Relaxed structures from a DFT study of these cases:
- MoO2Cl2 adsorbed on a full inhibitor layer of pyrrole (bound by pyrrole → C4H4N* + ½ H2; 4.6 per nm²) on bare Mo(110)
- the reaction MoO2Cl2 → MoO2Cl* + Cl* at a full inhibitor layer of pyrrole (bound by pyrrole → C4H4N* + ½ H2; 4.6 per nm²) on bare Mo(110)
- the reaction MoO2Cl2 → MoOCl2* + O* at a full inhibitor layer of pyrrole (bound by pyrrole → C4H4N* + ½ H2; 4.6 per nm²) on bare Mo(110)
- the reaction [C4H4N]* + MoO2Cl2 → Cl* + [C4H4N]MoO2Cl* at a full inhibitor layer of pyrrole (bound by pyrrole → C4H4N* + ½ H2; 4.6 per nm²) on bare Mo(110)
- MoO2Cl2 adsorbed on a full inhibitor layer of pyrrole (bound by pyrrole → C4H4N* + ½ H2; 4.6 per nm²), less one molecule per cell, on bare Mo(110)
- the reaction MoO2Cl2 → MoO2Cl* + Cl* at a full inhibitor layer of pyrrole (bound by pyrrole → C4H4N* + ½ H2; 4.6 per nm²), less one molecule per cell, on bare Mo(110)

They can include metastable forms and reference structures, such as a clean host or a free molecule. Learned potentials proposed many of the starting structures, and made any amorphous part.

A slab (C28Cl2H28Mo89N7O2), relaxed in r2SCAN+rVV10 with the first 44 atoms held:
156
Lattice="12.9631 0 0 -6.1003 11.8623 0 0 0 27.5" pbc="T T F"
Mo 6.482 0 6
Mo 9.15 0.539 6
Mo 11.819 1.078 6
Mo 1.525 1.618 6
Mo 4.194 2.157 6
Mo 6.863 2.696 6
Mo 9.532 3.235 6
Mo -0.762 3.774 6
Mo 1.906 4.314 6
Mo 4.575 4.853 6
Mo 7.244 5.392 6
Mo -3.05 5.931 6
Mo -0.381 6.47 6
Mo 2.288 7.01 6
Mo 4.957 7.549 6
Mo 7.625 8.088 6
Mo -2.669 8.627 6
Mo 0 9.166 6
Mo 2.669 9.706 6
Mo 5.338 10.245 6
Mo -4.957 10.784 6
Mo -2.288 11.323 6
Mo 0 0 8.223
Mo 2.669 0.539 8.223
Mo 5.338 1.078 8.223
Mo 8.007 1.618 8.223
Mo 10.676 2.157 8.223
Mo 0.381 2.696 8.223
Mo 3.05 3.235 8.223
Mo 5.719 3.774 8.223
Mo 8.388 4.314 8.223
Mo -1.906 4.853 8.223
Mo 0.763 5.392 8.223
Mo 3.431 5.931 8.223
Mo 6.1 6.47 8.223
Mo 8.769 7.01 8.223
Mo -1.525 7.549 8.223
Mo 1.144 8.088 8.223
Mo 3.813 8.627 8.223
Mo 6.482 9.166 8.223
Mo -3.813 9.706 8.223
Mo -1.144 10.245 8.223
Mo 1.525 10.784 8.223
Mo 4.194 11.323 8.223
Mo 9.165 0.539 10.414
Mo 1.535 1.595 10.426
Mo -0.741 3.777 10.42
Mo 4.573 4.865 10.445
Mo 2.274 7.02 10.433
Mo -0.012 9.17 10.415
Mo 5.356 10.267 10.415
Mo 0.377 11.846 10.434
Mo 11.801 1.056 10.46
Mo 4.183 2.165 10.462
Mo 6.863 2.707 10.477
Mo 9.549 3.24 10.477
Mo 1.92 4.332 10.466
Mo 7.257 5.363 10.499
Mo 9.899 5.912 10.46
Mo -0.392 6.459 10.465
Mo 4.943 7.552 10.463
Mo 7.631 8.076 10.452
Mo -2.668 8.631 10.493
Mo 2.676 9.731 10.46
Mo -4.96 10.766 10.473
Mo -2.286 11.3 10.481
Mo 0.369 2.705 12.438
Mo -1.471 7.589 12.535
Mo 1.495 10.784 12.535
Mo 2.617 0.567 12.569
Mo 7.991 1.66 12.552
Mo 10.714 2.146 12.623
Mo 2.994 3.219 12.622
Mo 5.591 3.792 12.622
Mo -1.842 4.848 12.637
Mo 1.124 8.107 12.593
Mo 3.854 8.714 12.572
Mo 6.448 9.23 12.625
Mo -1.165 10.321 12.641
Mo -6.078 11.849 12.634
Mo 5.373 1.097 12.686
Mo 3.387 5.945 12.664
Mo 6.064 6.519 12.656
Mo 8.717 7.066 12.67
Mo 4.183 11.378 12.697
Mo 8.345 4.272 12.827
Mo 0.746 5.439 12.822
Mo -3.766 9.601 12.855
H 0.172 1.169 14.242
H 0.618 4.015 14.232
N 3.162 7.771 14.347
N 2.116 2.178 14.378
N -1.325 3.08 14.381
Cl 9.754 5.517 14.524
C 7.41 7.098 14.55
N 6.095 7.619 14.508
N -2.275 9.905 14.52
C 1.267 1.008 14.575
C 6.758 1.502 14.562
C 5.545 2.338 14.624
C 7.924 2.421 14.613
C -0.454 4.227 14.595
H 5.46 4.633 14.64
C 1.795 8.11 14.622
C 8.368 8.226 14.691
C 2.106 5.799 14.849
C 3.405 6.431 14.752
C 1.081 6.842 14.754
H -1.858 7.807 14.842
C 6.144 8.971 14.811
C 7.505 9.417 14.815
N 3.841 11.329 14.805
C 6.012 3.711 14.936
N 7.445 3.777 14.858
H 1.74 10.857 14.879
H 3.731 0.102 15.1
C -1.578 8.833 15.078
H 6.805 0.621 15.185
H 4.7 1.963 15.191
H 7.532 6.258 15.217
H 5.282 9.476 15.217
C -1.869 11.022 15.238
H 8.722 2.126 15.278
H 0.156 6.785 15.304
H 1.641 8.919 15.325
H -5.123 10.309 15.319
H 1.969 4.909 15.446
H 4.25 6.22 15.395
H -3.805 8.096 15.42
C 2.648 11.078 15.435
C 2.608 2.509 15.604
C 11.109 2.771 15.591
H 5.777 11.766 15.571
H 10.439 1.937 15.704
H 3.3 3.329 15.723
C 4.757 11.525 15.815
C 1.305 0.734 15.978
C -0.493 4.493 15.998
C -0.816 9.262 16.155
C -0.993 10.652 16.251
H 0.103 5.221 16.521
H -5.386 11.855 16.492
C 2.14 1.651 16.593
C -1.373 3.608 16.59
H -0.211 8.641 16.797
C 2.791 11.112 16.805
Mo 6.949 4.061 16.881
H -0.564 11.318 16.985
C 4.156 11.406 17.05
O 7.624 5.583 17.243
H 2.017 10.953 17.54
H 2.39 1.711 17.641
O 7.787 2.74 17.551
H -1.644 3.552 17.634
Cl 4.835 4.062 17.861
H 4.632 11.528 18.01

A slab (C28Cl2H28Mo89N7O2), relaxed in r2SCAN+rVV10 with the first 44 atoms held:
156
Lattice="12.9631 0 0 -6.1003 11.8623 0 0 0 27.5" pbc="T T F"
Mo 6.482 0 6
Mo 9.15 0.539 6
Mo 11.819 1.078 6
Mo 1.525 1.618 6
Mo 4.194 2.157 6
Mo 6.863 2.696 6
Mo 9.532 3.235 6
Mo -0.762 3.774 6
Mo 1.906 4.314 6
Mo 4.575 4.853 6
Mo 7.244 5.392 6
Mo -3.05 5.931 6
Mo -0.381 6.47 6
Mo 2.288 7.01 6
Mo 4.957 7.549 6
Mo 7.625 8.088 6
Mo -2.669 8.627 6
Mo 0 9.166 6
Mo 2.669 9.706 6
Mo 5.338 10.245 6
Mo -4.957 10.784 6
Mo -2.288 11.323 6
Mo 0 0 8.223
Mo 2.669 0.539 8.223
Mo 5.338 1.078 8.223
Mo 8.007 1.618 8.223
Mo 10.676 2.157 8.223
Mo 0.381 2.696 8.223
Mo 3.05 3.235 8.223
Mo 5.719 3.774 8.223
Mo 8.388 4.314 8.223
Mo -1.906 4.853 8.223
Mo 0.763 5.392 8.223
Mo 3.431 5.931 8.223
Mo 6.1 6.47 8.223
Mo 8.769 7.01 8.223
Mo -1.525 7.549 8.223
Mo 1.144 8.088 8.223
Mo 3.813 8.627 8.223
Mo 6.482 9.166 8.223
Mo -3.813 9.706 8.223
Mo -1.144 10.245 8.223
Mo 1.525 10.784 8.223
Mo 4.194 11.323 8.223
Mo 9.165 0.538 10.414
Mo 1.536 1.595 10.426
Mo -0.74 3.777 10.42
Mo 4.573 4.866 10.445
Mo 2.273 7.021 10.433
Mo -0.013 9.17 10.414
Mo 5.356 10.267 10.415
Mo 0.377 11.846 10.435
Mo 11.801 1.056 10.461
Mo 4.184 2.165 10.462
Mo 6.863 2.707 10.476
Mo 9.549 3.239 10.478
Mo 1.921 4.332 10.467
Mo 7.257 5.362 10.498
Mo 9.899 5.912 10.459
Mo -0.392 6.459 10.465
Mo 4.943 7.553 10.463
Mo 7.631 8.076 10.452
Mo -2.668 8.63 10.493
Mo 2.677 9.731 10.46
Mo -4.959 10.766 10.472
Mo -2.286 11.3 10.481
Mo 0.368 2.705 12.44
Mo -1.471 7.589 12.535
Mo 1.497 10.783 12.535
Mo 2.616 0.569 12.568
Mo 7.991 1.66 12.554
Mo 10.714 2.145 12.621
Mo 2.993 3.22 12.624
Mo 5.592 3.792 12.622
Mo -1.842 4.851 12.636
Mo 1.122 8.109 12.589
Mo 3.858 8.711 12.573
Mo 6.447 9.229 12.625
Mo -1.165 10.323 12.642
Mo -6.078 11.848 12.633
Mo 5.373 1.095 12.685
Mo 3.387 5.948 12.664
Mo 6.067 6.519 12.657
Mo 8.717 7.064 12.671
Mo 4.184 11.378 12.698
Mo 8.348 4.269 12.825
Mo 0.747 5.44 12.822
Mo -3.767 9.599 12.855
H 0.174 1.158 14.247
H 0.621 4.023 14.231
N 2.111 2.18 14.379
N -1.317 3.08 14.375
N 3.171 7.769 14.351
Cl 9.755 5.513 14.523
N 6.095 7.612 14.511
N -2.276 9.899 14.519
C 1.271 1.004 14.576
C 6.752 1.501 14.562
C 5.543 2.344 14.622
C 7.923 2.415 14.618
C -0.453 4.232 14.591
H 5.471 4.64 14.619
C 7.41 7.093 14.553
C 1.803 8.111 14.617
C 8.368 8.221 14.691
C 3.407 6.429 14.755
C 1.086 6.845 14.753
H -1.865 7.799 14.839
C 6.143 8.965 14.811
C 7.504 9.412 14.813
N 3.846 11.33 14.807
C 6.016 3.716 14.929
N 7.448 3.771 14.864
C 2.107 5.801 14.852
H 1.742 10.871 14.882
H 3.737 0.095 15.104
C -1.577 8.824 15.07
H 6.794 0.62 15.184
H 4.696 1.972 15.187
H 7.535 6.253 15.219
H 5.281 9.47 15.217
C -1.862 11.013 15.236
H 8.72 2.115 15.282
H 0.159 6.79 15.301
H 1.647 8.925 15.313
H -5.125 10.305 15.317
H 1.967 4.911 15.45
H 4.255 6.21 15.391
H -3.806 8.093 15.422
C 2.652 11.087 15.438
C 2.606 2.512 15.604
C 11.117 2.766 15.584
H 5.786 11.753 15.573
H 10.45 1.929 15.693
H 3.293 3.336 15.722
C 4.764 11.52 15.817
C 1.315 0.728 15.979
C -0.497 4.497 15.995
C -0.809 9.249 16.145
C -0.982 10.638 16.244
H 0.093 5.228 16.52
H -5.371 11.845 16.494
C 2.147 1.649 16.593
C -1.373 3.606 16.584
H -0.202 8.626 16.783
C 2.795 11.122 16.808
Mo 6.94 4.072 16.88
H -0.547 11.301 16.978
C 4.162 11.407 17.052
O 7.7 5.554 17.247
H 2.02 10.97 17.543
H 2.398 1.709 17.641
O 7.686 2.708 17.568
H -1.647 3.549 17.627
Cl 4.81 4.218 17.817
H 4.639 11.527 18.012

A slab (C24Cl2H24Mo89N6O2), relaxed in r2SCAN+rVV10 with the first 44 atoms held:
147
Lattice="12.9631 0 0 -6.1003 11.8623 0 0 0 25" pbc="T T F"
Mo 6.482 0 6
Mo 9.15 0.539 6
Mo 11.819 1.078 6
Mo 1.525 1.618 6
Mo 4.194 2.157 6
Mo 6.863 2.696 6
Mo 9.532 3.235 6
Mo -0.762 3.774 6
Mo 1.906 4.314 6
Mo 4.575 4.853 6
Mo 7.244 5.392 6
Mo -3.05 5.931 6
Mo -0.381 6.47 6
Mo 2.288 7.01 6
Mo 4.957 7.549 6
Mo 7.625 8.088 6
Mo -2.669 8.627 6
Mo 0 9.166 6
Mo 2.669 9.706 6
Mo 5.338 10.245 6
Mo -4.957 10.784 6
Mo -2.288 11.323 6
Mo 0 0 8.223
Mo 2.669 0.539 8.223
Mo 5.338 1.078 8.223
Mo 8.007 1.618 8.223
Mo 10.676 2.157 8.223
Mo 0.381 2.696 8.223
Mo 3.05 3.235 8.223
Mo 5.719 3.774 8.223
Mo 8.388 4.314 8.223
Mo -1.906 4.853 8.223
Mo 0.763 5.392 8.223
Mo 3.431 5.931 8.223
Mo 6.1 6.47 8.223
Mo 8.769 7.01 8.223
Mo -1.525 7.549 8.223
Mo 1.144 8.088 8.223
Mo 3.813 8.627 8.223
Mo 6.482 9.166 8.223
Mo -3.813 9.706 8.223
Mo -1.144 10.245 8.223
Mo 1.525 10.784 8.223
Mo 4.194 11.323 8.223
Mo 6.48 0.005 10.444
Mo 9.157 0.533 10.44
Mo 1.524 1.612 10.431
Mo 6.855 2.693 10.435
Mo 4.579 4.851 10.431
Mo -3.032 5.924 10.406
Mo 2.3 7.001 10.431
Mo 4.949 7.547 10.447
Mo 0.007 9.173 10.443
Mo 5.331 10.251 10.392
Mo 11.809 1.08 10.462
Mo 4.201 2.174 10.483
Mo 9.508 3.252 10.47
Mo -0.776 3.779 10.453
Mo 1.889 4.297 10.472
Mo 7.251 5.377 10.469
Mo -0.378 6.461 10.477
Mo 7.634 8.079 10.462
Mo -2.666 8.624 10.474
Mo 2.674 9.716 10.481
Mo -4.979 10.757 10.455
Mo -2.272 11.293 10.48
Mo 2.604 0.539 12.498
Mo -1.52 7.543 12.546
Mo 7.925 1.61 12.57
Mo 8.414 4.359 12.644
Mo 3.417 5.89 12.577
Mo 8.782 7.012 12.574
Mo 1.16 8.057 12.629
Mo 3.783 8.718 12.617
Mo 6.464 9.126 12.55
Mo -1.125 10.288 12.625
Mo 1.454 10.798 12.606
Mo 6.799 11.76 12.628
Mo 10.627 2.126 12.651
Mo 0.37 2.66 12.714
Mo 3.086 3.25 12.664
Mo 5.761 3.793 12.652
Mo -1.898 4.826 12.685
Mo 0.824 5.407 12.728
Mo 6.088 6.47 12.728
Mo 4.214 11.325 12.699
Mo 5.23 1.108 12.798
Mo -3.852 9.634 12.917
O 3.422 1.606 14.029
O -4.546 11.423 13.952
N 7.434 3.452 14.364
N 2.889 8.061 14.454
N -2.221 9.709 14.487
H 1.624 11.642 14.549
C 3.38 6.725 14.609
H -1.95 7.542 14.586
Mo 1.492 1.455 14.728
C 7.656 2.061 14.687
C -0.24 4.072 14.688
C 2.232 5.853 14.72
C 7.77 6.601 14.691
C 8.426 7.895 14.723
C 6.109 8.131 14.664
C 7.34 8.898 14.694
N 3.701 11.103 14.735
C 11.32 2.265 14.809
N -0.271 2.656 14.758
C 10.522 3.454 14.843
C 1.059 6.732 14.803
N 6.375 6.753 14.757
C 1.539 8.079 14.783
C 6.16 3.813 14.86
C -1.58 4.607 14.871
C -1.622 8.531 14.957
C 6.357 1.549 15.104
H 5.193 8.491 15.114
C 2.375 11.083 15.115
H 9.519 3.487 15.231
H 0.597 4.489 15.22
H 5.947 4.823 15.181
H 8.188 5.727 15.176
H 4.254 6.588 15.235
H 1.08 8.949 15.218
H 11.081 1.341 15.323
H 8.539 1.827 15.279
C 5.499 2.643 15.265
H 2.319 4.934 15.285
H 0.149 6.467 15.316
H 7.41 9.82 15.263
H -3.699 8.028 15.39
H -2.353 11.666 15.361
H -1.795 5.467 15.493
C -2.005 10.655 15.477
H 6.195 0.59 15.574
H 4.523 2.626 15.722
H 5.486 10.597 15.771
C 4.414 10.662 15.815
C -1.125 8.731 16.232
Cl 2.273 2.95 16.435
C 2.257 10.668 16.43
Cl 0.43 0.288 16.51
C -1.36 10.086 16.553
H -0.659 7.991 16.864
C 3.568 10.395 16.876
H 1.343 10.597 16.999
H -1.108 10.59 17.473
H 3.867 10.074 17.861

A slab (C24H24Mo88N6), relaxed in r2SCAN+rVV10 with the first 44 atoms held:
142
Lattice="12.9631 0 0 -6.1003 11.8623 0 0 0 25" pbc="T T F"
Mo 6.482 0 6
Mo 9.15 0.539 6
Mo 11.819 1.078 6
Mo 1.525 1.618 6
Mo 4.194 2.157 6
Mo 6.863 2.696 6
Mo 9.532 3.235 6
Mo -0.762 3.774 6
Mo 1.906 4.314 6
Mo 4.575 4.853 6
Mo 7.244 5.392 6
Mo -3.05 5.931 6
Mo -0.381 6.47 6
Mo 2.288 7.01 6
Mo 4.957 7.549 6
Mo 7.625 8.088 6
Mo -2.669 8.627 6
Mo 0 9.166 6
Mo 2.669 9.706 6
Mo 5.338 10.245 6
Mo -4.957 10.784 6
Mo -2.288 11.323 6
Mo 0 0 8.223
Mo 2.669 0.539 8.223
Mo 5.338 1.078 8.223
Mo 8.007 1.618 8.223
Mo 10.676 2.157 8.223
Mo 0.381 2.696 8.223
Mo 3.05 3.235 8.223
Mo 5.719 3.774 8.223
Mo 8.388 4.314 8.223
Mo -1.906 4.853 8.223
Mo 0.763 5.392 8.223
Mo 3.431 5.931 8.223
Mo 6.1 6.47 8.223
Mo 8.769 7.01 8.223
Mo -1.525 7.549 8.223
Mo 1.144 8.088 8.223
Mo 3.813 8.627 8.223
Mo 6.482 9.166 8.223
Mo -3.813 9.706 8.223
Mo -1.144 10.245 8.223
Mo 1.525 10.784 8.223
Mo 4.194 11.323 8.223
Mo 9.154 0.539 10.427
Mo 1.53 1.614 10.424
Mo 6.86 2.689 10.425
Mo 4.593 4.865 10.431
Mo -3.04 5.918 10.373
Mo 4.955 7.554 10.447
Mo 0.004 9.169 10.428
Mo 5.326 10.251 10.395
Mo 11.824 1.077 10.472
Mo 4.174 2.159 10.464
Mo 9.503 3.231 10.455
Mo -0.763 3.775 10.475
Mo 1.889 4.292 10.491
Mo 7.239 5.381 10.47
Mo -0.375 6.473 10.49
Mo 2.3 6.99 10.458
Mo 7.619 8.086 10.459
Mo -2.65 8.637 10.474
Mo 2.67 9.715 10.477
Mo -4.942 10.787 10.475
Mo -2.297 11.31 10.493
Mo 0.369 11.854 10.454
Mo 8.829 6.984 12.525
Mo -1.505 7.547 12.535
Mo 6.86 11.834 12.526
Mo 2.708 0.503 12.648
Mo 7.963 1.611 12.618
Mo 10.627 2.177 12.63
Mo 3.024 3.199 12.557
Mo 5.712 3.779 12.633
Mo 8.394 4.372 12.619
Mo -1.9 4.826 12.598
Mo 3.432 5.903 12.569
Mo 3.772 8.726 12.624
Mo 6.509 9.174 12.56
Mo -1.117 10.268 12.633
Mo 1.479 10.807 12.553
Mo 5.321 1.103 12.69
Mo 0.433 2.647 12.726
Mo 1.126 8.076 12.691
Mo 4.185 11.316 12.693
Mo 6.107 6.511 12.773
Mo 0.771 5.373 12.895
Mo -3.898 9.62 12.851
N 7.47 3.549 14.405
N 2.929 8.225 14.474
N -2.984 10.607 14.531
C 10.852 3.601 14.636
C 3.48 6.907 14.581
C 6.332 8.194 14.636
C 6.534 1.461 14.73
C 7.807 2.179 14.683
C 11.586 2.351 14.694
C 6.102 3.77 14.737
C -1.078 4.668 14.721
C 2.373 5.973 14.728
C 7.989 6.648 14.664
C 8.677 7.945 14.659
C 7.596 8.968 14.651
C 5.471 2.471 14.76
N -0.008 2.553 14.817
C 0.203 3.939 14.798
C 1.151 6.808 14.846
N 6.592 6.81 14.77
C 1.568 8.196 14.822
N 4.07 11.229 14.806
H -1.366 9.253 14.919
H 1.704 0.301 15.011
H 11.179 1.421 15.083
H 9.906 3.727 15.147
C -1.79 10.232 15.13
H 1.949 11.265 15.069
H 4.521 2.284 15.241
H 8.411 5.787 15.166
H 4.357 6.8 15.21
H 5.467 8.583 15.163
C -3.408 11.749 15.189
H 6.41 0.532 15.265
H 5.821 4.645 15.309
H -3.419 8.076 15.297
H 7.66 9.797 15.347
H 8.604 1.981 15.395
H 1.014 4.261 15.431
H 2.537 5.107 15.357
H -1.288 5.515 15.364
H 1.145 8.996 15.416
H 6.128 11.116 15.363
H 0.317 6.515 15.467
C 2.915 11.17 15.549
C 5.104 11.073 15.703
C 3.579 0.186 16.229
C -1.507 11.092 16.196
H 3.459 0.986 16.944
H -0.679 10.996 16.882
C 3.199 10.965 16.88
C 4.616 10.918 16.981
H 2.485 10.871 17.684
H 5.202 10.802 17.88

A slab (C24Cl2H24Mo89N6O2), relaxed in r2SCAN+rVV10 with the first 44 atoms held:
147
Lattice="12.9631 0 0 -6.1003 11.8623 0 0 0 25" pbc="T T F"
Mo 6.482 0 6
Mo 9.15 0.539 6
Mo 11.819 1.078 6
Mo 1.525 1.618 6
Mo 4.194 2.157 6
Mo 6.863 2.696 6
Mo 9.532 3.235 6
Mo -0.762 3.774 6
Mo 1.906 4.314 6
Mo 4.575 4.853 6
Mo 7.244 5.392 6
Mo -3.05 5.931 6
Mo -0.381 6.47 6
Mo 2.288 7.01 6
Mo 4.957 7.549 6
Mo 7.625 8.088 6
Mo -2.669 8.627 6
Mo 0 9.166 6
Mo 2.669 9.706 6
Mo 5.338 10.245 6
Mo -4.957 10.784 6
Mo -2.288 11.323 6
Mo 0 0 8.223
Mo 2.669 0.539 8.223
Mo 5.338 1.078 8.223
Mo 8.007 1.618 8.223
Mo 10.676 2.157 8.223
Mo 0.381 2.696 8.223
Mo 3.05 3.235 8.223
Mo 5.719 3.774 8.223
Mo 8.388 4.314 8.223
Mo -1.906 4.853 8.223
Mo 0.763 5.392 8.223
Mo 3.431 5.931 8.223
Mo 6.1 6.47 8.223
Mo 8.769 7.01 8.223
Mo -1.525 7.549 8.223
Mo 1.144 8.088 8.223
Mo 3.813 8.627 8.223
Mo 6.482 9.166 8.223
Mo -3.813 9.706 8.223
Mo -1.144 10.245 8.223
Mo 1.525 10.784 8.223
Mo 4.194 11.323 8.223
Mo 9.177 0.524 10.422
Mo 6.863 2.691 10.426
Mo 9.513 3.267 10.43
Mo 4.563 4.87 10.412
Mo 9.916 5.916 10.401
Mo 2.285 7.001 10.427
Mo 0.003 9.174 10.43
Mo 5.353 10.278 10.408
Mo -4.95 10.766 10.446
Mo 0.379 11.849 10.435
Mo 11.83 1.082 10.484
Mo 1.508 1.571 10.488
Mo 4.189 2.167 10.476
Mo -0.763 3.758 10.49
Mo 1.879 4.286 10.475
Mo 7.23 5.375 10.48
Mo -0.381 6.456 10.467
Mo 4.945 7.565 10.457
Mo 7.624 8.09 10.456
Mo -2.663 8.635 10.473
Mo 2.674 9.702 10.47
Mo -2.285 11.303 10.505
Mo 8.003 1.621 12.466
Mo 3.075 3.274 12.541
Mo -1.494 7.55 12.527
Mo 6.533 9.178 12.545
Mo 2.609 0.505 12.562
Mo 10.558 2.157 12.627
Mo -1.975 4.874 12.628
Mo 3.4 5.911 12.582
Mo 8.794 6.988 12.551
Mo 1.163 8.032 12.638
Mo 3.816 8.728 12.615
Mo 1.455 10.73 12.591
Mo 5.668 3.798 12.659
Mo 8.319 4.346 12.713
Mo 6.073 6.502 12.71
Mo -1.133 10.285 12.661
Mo 4.163 11.326 12.671
Mo 5.395 1.063 12.753
Mo 0.295 2.73 12.83
Mo 0.774 5.335 12.769
Mo -3.796 9.601 12.821
Mo 6.799 11.791 12.765
N 7.085 3.398 14.327
N 2.93 7.851 14.39
C 7.087 1.95 14.464
Cl 2.206 2.101 14.517
N -2.307 9.776 14.498
H 1.451 11.549 14.54
H -1.747 7.662 14.592
C 6.197 8.151 14.628
O 12.919 0.041 14.721
C 10.808 2.402 14.743
C 10.248 3.741 14.698
C 3.386 6.52 14.652
C 7.795 6.544 14.656
N 6.403 6.761 14.731
C 8.508 7.811 14.696
C 1.571 7.945 14.749
C 7.477 8.871 14.667
N 3.563 11.046 14.713
N -0.707 2.558 14.841
C -0.394 3.969 14.767
C -1.661 4.72 14.81
C 2.205 5.695 14.782
C 1.057 6.601 14.832
H 7.991 1.546 14.944
C 5.886 3.856 14.915
C 5.798 1.552 15.033
C -1.581 8.68 14.978
H 9.259 3.919 15.1
H 5.304 8.534 15.105
C 2.239 11.043 15.109
H 5.781 4.88 15.241
H 8.167 5.672 15.182
C 5.118 2.753 15.319
H 2.24 4.753 15.312
H 4.279 6.404 15.254
H 1.208 8.812 15.277
H 7.572 9.763 15.278
H 10.369 1.633 15.371
H 0.405 4.246 15.446
H -1.791 5.601 15.428
H 0.153 6.377 15.378
H -3.605 7.902 15.354
H -2.766 11.666 15.385
C -2.289 10.71 15.519
H 5.642 0.628 15.573
H 5.346 10.522 15.739
C 4.275 10.6 15.795
H 4.201 2.833 15.88
Mo 0.11 1.198 16.164
C -1.159 8.922 16.273
C 2.126 10.635 16.428
C -1.617 10.217 16.614
H -0.61 8.241 16.905
C 3.435 10.349 16.863
H 1.213 10.589 17.002
O 11.791 1.131 17.236
Cl 1.998 1.1 17.519
H -1.484 10.729 17.554
H 3.741 10.041 17.851

A slab (C24Cl2H24Mo89N6O2, net moment 1 μB), relaxed in r2SCAN+rVV10 with the first 44 atoms held:
147
Lattice="12.9631 0 0 -6.1003 11.8623 0 0 0 25" pbc="T T F"
Mo 6.482 0 6
Mo 9.15 0.539 6
Mo 11.819 1.078 6
Mo 1.525 1.618 6
Mo 4.194 2.157 6
Mo 6.863 2.696 6
Mo 9.532 3.235 6
Mo -0.762 3.774 6
Mo 1.906 4.314 6
Mo 4.575 4.853 6
Mo 7.244 5.392 6
Mo -3.05 5.931 6
Mo -0.381 6.47 6
Mo 2.288 7.01 6
Mo 4.957 7.549 6
Mo 7.625 8.088 6
Mo -2.669 8.627 6
Mo 0 9.166 6
Mo 2.669 9.706 6
Mo 5.338 10.245 6
Mo -4.957 10.784 6
Mo -2.288 11.323 6
Mo 0 0 8.223
Mo 2.669 0.539 8.223
Mo 5.338 1.078 8.223
Mo 8.007 1.618 8.223
Mo 10.676 2.157 8.223
Mo 0.381 2.696 8.223
Mo 3.05 3.235 8.223
Mo 5.719 3.774 8.223
Mo 8.388 4.314 8.223
Mo -1.906 4.853 8.223
Mo 0.763 5.392 8.223
Mo 3.431 5.931 8.223
Mo 6.1 6.47 8.223
Mo 8.769 7.01 8.223
Mo -1.525 7.549 8.223
Mo 1.144 8.088 8.223
Mo 3.813 8.627 8.223
Mo 6.482 9.166 8.223
Mo -3.813 9.706 8.223
Mo -1.144 10.245 8.223
Mo 1.525 10.784 8.223
Mo 4.194 11.323 8.223
Mo 9.149 0.528 10.439
Mo 4.175 2.162 10.448
Mo 6.853 2.696 10.423
Mo 9.497 3.249 10.444
Mo 4.579 4.863 10.414
Mo -3.037 5.92 10.387
Mo 2.293 6.999 10.429
Mo 0.012 9.173 10.432
Mo 5.348 10.279 10.411
Mo 0.369 11.855 10.445
Mo 11.825 1.089 10.485
Mo 1.504 1.573 10.475
Mo -0.767 3.758 10.489
Mo 1.878 4.289 10.473
Mo 7.237 5.381 10.471
Mo -0.378 6.459 10.467
Mo 4.947 7.563 10.457
Mo 7.627 8.093 10.458
Mo -2.659 8.634 10.474
Mo 2.675 9.708 10.479
Mo -4.956 10.768 10.451
Mo -2.293 11.29 10.48
Mo 3.075 3.288 12.525
Mo -1.49 7.542 12.528
Mo 6.544 9.169 12.546
Mo 2.613 0.503 12.555
Mo 7.946 1.615 12.585
Mo 10.557 2.153 12.633
Mo 5.705 3.75 12.635
Mo -1.954 4.87 12.621
Mo 3.415 5.899 12.586
Mo 8.812 6.985 12.551
Mo 1.175 8.028 12.639
Mo 3.812 8.724 12.616
Mo -1.135 10.274 12.65
Mo 1.471 10.752 12.613
Mo 5.295 1.061 12.662
Mo 8.371 4.391 12.672
Mo 6.082 6.479 12.707
Mo 4.222 11.323 12.665
Mo 0.32 2.718 12.83
Mo 0.785 5.342 12.779
Mo -3.79 9.619 12.824
Mo 6.807 11.791 12.77
N 7.303 3.493 14.355
N 2.932 7.888 14.413
Cl 2.24 2.105 14.504
N -2.276 9.804 14.507
H 1.751 11.732 14.454
H -1.737 7.691 14.64
C 6.202 8.11 14.608
C 7.642 2.118 14.66
C 10.898 2.405 14.739
C 10.333 3.742 14.704
C 7.819 6.533 14.679
C 3.398 6.558 14.651
N 6.427 6.72 14.729
C 8.514 7.8 14.71
C 7.476 8.85 14.658
N 3.74 11.008 14.721
O -6.057 11.847 14.749
C 6.351 1.452 14.849
C 5.972 3.742 14.778
C -0.309 3.966 14.778
C -1.575 4.719 14.804
C 2.23 5.718 14.783
C 1.073 6.614 14.839
C 1.575 7.961 14.763
C 5.355 2.465 14.938
N -0.627 2.562 14.861
C -1.587 8.706 15.03
C 2.388 11.043 15.017
H 9.353 3.936 15.113
H 5.305 8.484 15.086
H 5.699 4.679 15.243
H 8.207 5.655 15.176
H 4.297 6.437 15.244
H 6.226 0.5 15.346
H 10.455 1.618 15.342
H 2.283 4.78 15.317
H 1.181 8.832 15.259
H 7.554 9.744 15.267
H -2.653 11.748 15.326
H 8.431 1.972 15.398
H 4.398 2.314 15.408
H -1.709 5.603 15.416
H 0.172 6.382 15.386
H -3.593 7.91 15.356
H 0.489 4.245 15.455
C -2.191 10.788 15.483
C 4.36 10.534 15.836
H 5.428 10.409 15.855
Mo 0.129 1.162 16.175
C -1.127 8.988 16.301
C 2.176 10.644 16.332
C -1.516 10.318 16.585
C 3.439 10.305 16.847
H 1.229 10.635 16.851
H -0.589 8.314 16.951
O 11.825 1.108 17.273
Cl 2.025 1.123 17.521
H -1.345 10.867 17.499
H 3.667 9.972 17.848
